Relaxed structures: I41md NbP(001) on R-3c Ti2O3(01-12)

5 cells of NbP(001) on 2 of Ti2O3(01-12), with [120] along [20-2-1]; the film is strained by +3.4% and −3.5% in the plane and +0.2% along its normal. The learned potential PET-MAD placed the film on the substrate, for up to three pairs of terminations. DFT then relaxed up to 6 Å on each side of the interface, with the rest of the substrate held and the rest of the film rigid, and the same atoms of each slab alone.

The interface (25 Nb, 48 O, 25 P and 32 Ti atoms), relaxed in r2SCAN+rVV10:
130
Lattice="5.09 5.4497 0 -5.09 5.4497 0 0 0 40.96" pbc="T T F"
O -0.828 3.56 6.734
O -1.714 6.284 6.742
O 3.377 6.284 6.742
O -0.828 9.01 6.734
Ti -2.346 2.543 7.302
Ti -0.195 5.265 7.308
Ti 4.895 5.265 7.308
Ti -2.346 7.993 7.302
O 0.976 1.378 7.789
O -3.517 4.102 7.795
O 1.573 4.102 7.795
O 0.976 6.828 7.789
Ti -0.019 2.956 8.518
Ti -2.525 5.683 8.524
Ti 2.565 5.683 8.524
Ti -0.019 8.406 8.518
O -1.748 2.046 9.105
O -0.798 4.769 9.107
O 4.292 4.769 9.107
O -1.748 7.496 9.105
O 0.797 2.864 10.424
O -3.341 5.591 10.426
O 1.749 5.59 10.426
O 0.797 8.313 10.424
Ti 0.028 4.691 10.925
Ti -2.573 7.418 10.925
Ti 2.517 7.418 10.925
Ti 0.028 10.141 10.925
O -1.601 3.595 11.602
O -0.944 6.319 11.602
O 4.146 6.319 11.602
O -1.601 9.044 11.602
Ti 0 2.497 12.305
Ti -2.545 5.222 12.305
Ti 2.545 5.222 12.305
Ti 0 7.947 12.305
O 0.801 4.342 12.77
O -3.346 7.067 12.77
O 1.744 7.067 12.77
O 0.801 9.792 12.77
O -0.801 2.499 14.147
O -1.744 5.224 14.147
O 3.346 5.224 14.147
O -0.801 7.949 14.147
Ti 0 4.344 14.612
Ti -2.545 7.069 14.612
Ti 2.545 7.069 14.612
Ti 0 9.794 14.612
O 1.607 3.245 15.302
O -4.149 5.97 15.308
O 0.944 5.974 15.305
O 1.599 8.696 15.309
Ti 0.019 2.164 16.02
Ti -2.534 4.873 16.029
Ti 2.532 4.855 15.997
Ti -0.016 7.57 16.009
O 3.373 6.698 16.426
O -0.781 4.019 16.476
O -1.75 6.69 16.531
O -0.82 9.417 16.46
O 1.761 4.9 17.841
O 0.813 7.617 17.818
O 0.779 2.208 17.879
O -3.338 4.873 17.854
Ti 2.593 6.787 18.22
Ti 0.02 4.047 18.337
Ti -0.02 9.467 18.267
Ti -2.678 6.732 18.379
O -1.612 2.934 18.895
O 4.17 5.675 18.905
O -1.586 8.236 18.92
O -1.054 5.486 19.407
Ti 0.046 7.044 19.718
Ti 2.713 4.51 19.759
Ti -0.085 1.906 19.905
Ti -2.767 4.284 19.901
O 1.888 6.393 19.996
O 0.946 3.634 20.105
O -3.574 6.193 20.082
O 0.513 9.006 20.123
Nb 2.787 6.974 21.935
Nb -1.18 4.874 21.989
Nb 1.743 3.714 22.112
Nb -4.251 5.903 22.078
Nb -0.205 8.181 22.081
P -0.309 2.619 22.9
P -3.18 3.73 22.896
P 3.803 4.87 22.901
P 0.803 5.935 22.934
P -2.221 7.034 22.948
Nb -0.725 1.025 24.809
Nb 0.293 4.293 24.826
Nb -2.753 5.376 24.803
Nb 1.316 7.562 24.799
Nb -1.745 8.664 24.832
P 1.31 2.111 25.768
P -1.743 3.196 25.771
P 2.331 5.391 25.771
P -0.72 6.475 25.772
P 0.303 9.743 25.762
Nb -0.213 2.66 27.691
Nb -3.267 3.75 27.691
Nb 3.859 4.84 27.691
Nb 0.805 5.93 27.691
Nb -2.249 7.02 27.691
P 1.824 3.75 28.634
P -1.23 4.84 28.634
P -4.284 5.93 28.634
P 2.842 7.019 28.634
P -0.212 8.109 28.634
Nb 1.319 2.114 30.504
Nb -1.735 3.204 30.504
Nb 2.337 5.384 30.504
Nb -0.717 6.474 30.504
Nb 0.301 9.744 30.504
P -0.718 1.025 31.486
P 0.3 4.294 31.486
P -2.754 5.384 31.486
P 1.318 7.564 31.486
P -1.736 8.654 31.486
Nb 1.829 3.746 33.433
Nb -1.225 4.836 33.433
Nb -4.279 5.926 33.433
Nb 2.847 7.016 33.433
Nb -0.207 8.106 33.433
P -0.209 2.656 34.322
P -3.263 3.746 34.322
P 3.863 4.836 34.322
P 0.809 5.926 34.322
P -2.245 7.016 34.322

The strained slab of I41md NbP(001) alone (25 Nb and 25 P atoms), relaxed in r2SCAN+rVV10:
50
Lattice="5.09 5.4497 0 -5.09 5.4497 0 0 0 25.6" pbc="T T F"
Nb 1.808 3.738 6.649
Nb -4.301 5.917 6.649
Nb -1.248 4.827 6.655
Nb 2.826 7.008 6.654
Nb -0.23 8.096 6.652
P -0.227 2.647 7.475
P -3.284 3.737 7.475
P 3.843 4.827 7.476
P 0.789 5.917 7.474
P -2.267 7.007 7.475
Nb -0.738 1.012 9.375
Nb 0.28 4.282 9.375
Nb -2.774 5.373 9.375
Nb 1.298 7.552 9.375
Nb -1.756 8.642 9.375
P 1.298 2.103 10.329
P -1.756 3.193 10.329
P 2.316 5.373 10.329
P -0.738 6.462 10.329
P 0.28 9.732 10.329
Nb -0.229 2.647 12.242
Nb -3.283 3.737 12.242
Nb 3.843 4.827 12.242
Nb 0.789 5.917 12.242
Nb -2.265 7.007 12.242
P 1.808 3.737 13.185
P -1.246 4.827 13.185
P -4.3 5.917 13.185
P 2.826 7.007 13.185
P -0.228 8.097 13.185
Nb 1.303 2.102 15.055
Nb -1.751 3.192 15.055
Nb 2.321 5.372 15.055
Nb -0.733 6.462 15.055
Nb 0.285 9.731 15.055
P -0.734 1.012 16.037
P 0.284 4.282 16.037
P -2.77 5.372 16.037
P 1.302 7.552 16.037
P -1.752 8.642 16.037
Nb 1.813 3.734 17.984
Nb -1.241 4.824 17.984
Nb -4.295 5.914 17.984
Nb 2.831 7.004 17.984
Nb -0.223 8.094 17.984
P -0.225 2.644 18.873
P -3.279 3.734 18.873
P 3.847 4.824 18.873
P 0.793 5.914 18.873
P -2.261 7.004 18.873
